Relaxed structures: I41md NbP(001) on R-3m CaGa2As2(11-20)

10 cells of NbP(001) on 2 of CaGa2As2(11-20), with [110] along [2-201]; the film is strained by +3.5% and −0.7% in the plane and −1.2% along its normal. The learned potential PET-MAD placed the film on the substrate, for up to three pairs of terminations. DFT then relaxed up to 6 Å on each side of the interface, with the rest of the substrate held and the rest of the film rigid, and the same atoms of each slab alone.

The interface (48 As, 24 Ca, 48 Ga, 50 Nb and 50 P atoms), relaxed in r2SCAN+rVV10:
220
Lattice="-4.5912 8.2967 0 -9.1824 -8.2967 0 0 0 50.4" pbc="T T F"
As -12.54 -1.856 7.019
As -5.653 -1.856 7.019
As -8.13 1.868 7.029
As -1.244 1.868 7.029
Ca -10.333 0.003 7.244
Ca -3.446 0.003 7.244
Ga -8.41 -5.315 7.501
Ga -7.66 -2.998 7.487
Ga -6.114 2.981 7.501
Ga -5.364 5.299 7.487
Ga -11.54 -2.928 9.05
Ga -4.653 -2.928 9.05
Ca -6.89 0 9.026
Ca -0.003 0 9.026
As -9.187 -1.909 9.114
As -2.3 -1.909 9.114
As -11.467 1.905 9.129
As -4.58 1.905 9.129
Ga -9.12 2.933 9.057
Ga -2.233 2.933 9.057
Ga -8.075 -5.37 11.136
Ga -7.998 -2.921 11.13
As -12.608 -1.906 11.121
As -5.721 -1.906 11.121
Ca -10.331 -0.005 11.133
Ca -3.444 -0.005 11.133
As -8.052 1.905 11.123
As -1.165 1.905 11.123
Ga -5.779 2.927 11.136
Ga -5.703 5.376 11.13
Ga -11.478 -2.937 13.099
Ga -4.591 -2.937 13.099
As -9.182 -1.917 13.099
As -2.296 -1.917 13.099
Ca -6.887 0 13.099
Ca 0 0 13.099
As -11.478 1.917 13.099
As -4.591 1.917 13.099
Ga -9.182 2.937 13.099
Ga -2.296 2.937 13.099
Ga -8.035 -5.36 15.087
Ga -8.035 -2.937 15.087
As -12.626 -1.917 15.087
As -5.739 -1.917 15.087
Ca -10.33 0 15.087
Ca -3.443 0 15.087
As -8.035 1.917 15.087
As -1.148 1.917 15.087
Ga -5.739 2.937 15.087
Ga -5.739 5.36 15.087
Ga -11.478 -2.937 17.075
Ga -4.591 -2.937 17.075
As -9.182 -1.917 17.075
As -2.296 -1.917 17.075
Ca -6.887 0 17.075
Ca 0 0 17.075
As -11.478 1.917 17.075
As -4.591 1.917 17.075
Ga -9.182 2.937 17.075
Ga -2.296 2.937 17.075
Ga -8.035 -5.36 19.063
Ga -8.035 -2.937 19.063
As -12.626 -1.917 19.063
As -5.739 -1.917 19.063
Ca -10.33 0 19.063
Ca -3.443 0 19.063
As -8.035 1.917 19.063
As -1.148 1.917 19.063
Ga -5.739 2.937 19.063
Ga -5.739 5.36 19.063
Ga -11.478 -2.937 21.051
Ga -4.591 -2.937 21.051
As -9.182 -1.917 21.051
As -2.296 -1.917 21.051
Ca -6.887 0 21.051
Ca 0 0 21.051
As -11.478 1.917 21.051
As -4.591 1.917 21.051
Ga -9.182 2.937 21.051
Ga -2.296 2.937 21.051
Ga -8.035 -5.36 23.039
Ga -8.035 -2.937 23.039
As -12.626 -1.917 23.039
As -5.739 -1.917 23.039
Ca -10.33 0 23.039
Ca -3.443 0 23.039
As -8.035 1.917 23.039
As -1.148 1.917 23.039
Ga -5.739 2.937 23.039
Ga -5.739 5.36 23.039
Ga -4.548 -2.98 24.978
As -9.193 -1.855 24.99
Ca -6.874 0.039 25.025
As -11.469 1.858 24.992
Ga -2.337 2.98 24.979
Ca -4.602 8.257 25.028
Ga -11.483 -2.889 25.053
As -2.292 -1.923 25.058
As -4.592 1.922 25.056
Ga -9.177 2.89 25.051
Ga -8.091 -5.345 26.845
Ga -7.978 -2.952 26.837
As -5.699 -1.975 26.939
As -1.189 1.974 26.944
As -12.605 -1.92 27.078
Ca -10.329 0.007 27.134
Ca -3.444 -0.003 27.139
As -8.048 1.92 27.068
Ga -5.773 2.926 27.068
Ga -5.702 5.369 27.072
As -9.24 -2.31 28.845
Ca -9.055 -7.991 28.915
As -6.819 -5.971 28.852
Ca -7.015 -0.297 28.901
As -2.168 -1.943 29.13
As -4.731 1.933 29.129
Ga -4.58 -2.342 29.196
Ga -2.32 2.336 29.195
Ga -11.716 -2.894 29.32
Ga -8.952 2.898 29.305
Nb -4.106 3.737 31.187
Nb -7.396 4.547 31.19
Nb -10.082 -5.4 31.332
Nb -6.016 -2.91 31.325
Nb -9.223 -2.072 31.319
Nb -1.859 -0.416 31.33
Nb -5.055 0.4 31.331
Nb -11.477 2.055 31.328
Nb -12.4 -1.317 31.442
Nb -8.289 1.306 31.432
P -8.978 -7.483 32.1
P -7.123 -0.828 32.097
P -6.207 2.523 32.12
P -5.299 5.759 32.123
P -8.05 -4.153 32.159
P -11.234 -3.368 32.212
P -3.91 -1.678 32.165
P -10.342 -0.005 32.184
P -3.006 1.663 32.165
P -9.459 3.353 32.205
Nb -8.512 -5.829 34.048
Nb -7.587 -2.481 34.045
Nb -6.667 0.841 34.039
Nb -5.754 4.141 34.039
Nb -4.841 7.442 34.043
Nb -4.375 -3.311 34.058
Nb -10.813 -1.678 34.081
Nb -3.458 -0.007 34.056
Nb -9.877 1.667 34.079
Nb -2.543 3.295 34.061
P -6.448 -4.559 34.992
P -9.651 -3.75 34.992
P -2.306 -2.084 34.987
P -5.532 -1.237 34.981
P -8.734 -0.418 34.985
P -11.955 0.407 34.985
P -1.385 1.223 34.982
P -4.612 2.069 34.987
P -7.817 2.907 34.991
P -3.69 5.376 34.993
Nb -8.968 -7.474 36.893
Nb -8.05 -4.155 36.893
Nb -11.264 -3.326 36.893
Nb -3.918 -1.666 36.893
Nb -7.132 -0.837 36.893
Nb -10.346 -0.007 36.893
Nb -3 1.652 36.893
Nb -6.214 2.482 36.893
Nb -9.428 3.312 36.893
Nb -5.295 5.801 36.893
P -6.9 -6.229 37.809
P -10.114 -5.4 37.809
P -5.982 -2.911 37.809
P -9.196 -2.081 37.809
P -12.41 -1.251 37.809
P -1.85 -0.422 37.809
P -5.064 0.408 37.809
P -8.278 1.238 37.809
P -4.146 3.727 37.809
P -7.359 4.556 37.809
Nb -6.436 -4.571 39.675
Nb -9.65 -3.742 39.675
Nb -2.304 -2.082 39.675
Nb -5.518 -1.252 39.675
Nb -8.732 -0.423 39.675
Nb -11.945 0.407 39.675
Nb -1.386 1.236 39.675
Nb -4.599 2.066 39.675
Nb -7.813 2.896 39.675
Nb -3.681 5.385 39.675
P -8.503 -5.816 40.628
P -4.37 -3.326 40.628
P -7.584 -2.497 40.628
P -10.798 -1.667 40.628
P -3.452 -0.008 40.628
P -6.666 0.822 40.628
P -9.88 1.652 40.628
P -2.534 3.311 40.628
P -5.748 4.141 40.628
P -4.83 7.459 40.628
Nb -10.107 -5.405 42.569
Nb -5.975 -2.916 42.569
Nb -9.188 -2.086 42.569
Nb -12.402 -1.257 42.569
Nb -1.842 -0.427 42.569
Nb -5.056 0.403 42.569
Nb -8.27 1.232 42.569
Nb -11.484 2.062 42.569
Nb -4.138 3.721 42.569
Nb -7.352 4.551 42.569
P -8.961 -7.48 43.419
P -8.043 -4.161 43.419
P -11.256 -3.331 43.419
P -3.91 -1.672 43.419
P -7.124 -0.842 43.419
P -10.338 -0.013 43.419
P -2.992 1.647 43.419
P -6.206 2.476 43.419
P -9.42 3.306 43.419
P -5.288 5.795 43.419

The strained slab of I41md NbP(001) alone (50 Nb and 50 P atoms), relaxed in r2SCAN+rVV10:
100
Lattice="-4.5912 8.2967 0 -9.1824 -8.2967 0 0 0 25.6" pbc="T T F"
Nb -6.9 -6.231 6.727
Nb -10.112 -5.4 6.725
Nb -5.981 -2.911 6.727
Nb -9.194 -2.082 6.725
Nb -12.409 -1.252 6.727
Nb -1.848 -0.423 6.725
Nb -5.063 0.408 6.727
Nb -8.276 1.237 6.725
Nb -4.145 3.726 6.727
Nb -7.357 4.555 6.725
P -8.966 -7.474 7.497
P -8.047 -4.156 7.497
P -11.261 -3.326 7.496
P -3.915 -1.667 7.496
P -7.129 -0.837 7.497
P -10.342 -0.008 7.496
P -2.996 1.651 7.496
P -6.211 2.481 7.497
P -9.424 3.311 7.496
P -5.293 5.8 7.497
Nb -8.506 -5.815 9.398
Nb -4.374 -3.326 9.398
Nb -7.588 -2.497 9.398
Nb -10.801 -1.667 9.398
Nb -3.455 -0.008 9.398
Nb -6.669 0.822 9.398
Nb -9.883 1.652 9.398
Nb -2.537 3.311 9.398
Nb -5.751 4.141 9.398
Nb -4.833 7.459 9.398
P -6.44 -4.571 10.33
P -9.654 -3.741 10.33
P -2.308 -2.082 10.33
P -5.521 -1.252 10.33
P -8.735 -0.422 10.33
P -11.949 0.407 10.33
P -1.389 1.237 10.33
P -4.603 2.066 10.33
P -7.817 2.896 10.33
P -3.685 5.385 10.33
Nb -8.965 -7.475 12.231
Nb -8.047 -4.156 12.231
Nb -11.261 -3.327 12.231
Nb -3.915 -1.667 12.231
Nb -7.128 -0.838 12.231
Nb -10.342 -0.008 12.231
Nb -2.996 1.651 12.231
Nb -6.21 2.481 12.231
Nb -9.424 3.311 12.231
Nb -5.292 5.8 12.231
P -6.897 -6.23 13.147
P -10.111 -5.401 13.147
P -5.979 -2.912 13.147
P -9.193 -2.082 13.147
P -12.406 -1.252 13.147
P -1.847 -0.423 13.147
P -5.06 0.407 13.147
P -8.274 1.237 13.147
P -4.142 3.726 13.147
P -7.356 4.556 13.147
Nb -6.433 -4.572 15.014
Nb -9.646 -3.742 15.014
Nb -5.514 -1.253 15.014
Nb -8.728 -0.424 15.014
Nb -11.942 0.406 15.014
Nb -1.382 1.236 15.014
Nb -4.596 2.065 15.014
Nb -7.81 2.895 15.014
Nb -3.678 5.384 15.014
Nb -6.892 6.214 15.014
P -8.499 -5.816 15.966
P -4.367 -3.327 15.966
P -7.581 -2.498 15.966
P -10.795 -1.668 15.966
P -3.449 -0.009 15.966
P -6.663 0.821 15.966
P -9.877 1.651 15.966
P -2.531 3.31 15.966
P -5.744 4.14 15.966
P -4.826 7.458 15.966
Nb -10.103 -5.406 17.908
Nb -5.971 -2.917 17.908
Nb -9.185 -2.087 17.908
Nb -12.399 -1.258 17.908
Nb -1.839 -0.428 17.908
Nb -5.053 0.402 17.908
Nb -8.267 1.231 17.908
Nb -11.481 2.061 17.908
Nb -4.135 3.72 17.908
Nb -7.349 4.55 17.908
P -8.957 -7.481 18.757
P -8.039 -4.162 18.757
P -11.253 -3.332 18.757
P -3.907 -1.673 18.757
P -7.121 -0.843 18.757
P -10.335 -0.013 18.757
P -2.989 1.646 18.757
P -6.203 2.476 18.757
P -9.416 3.305 18.757
P -5.284 5.794 18.757
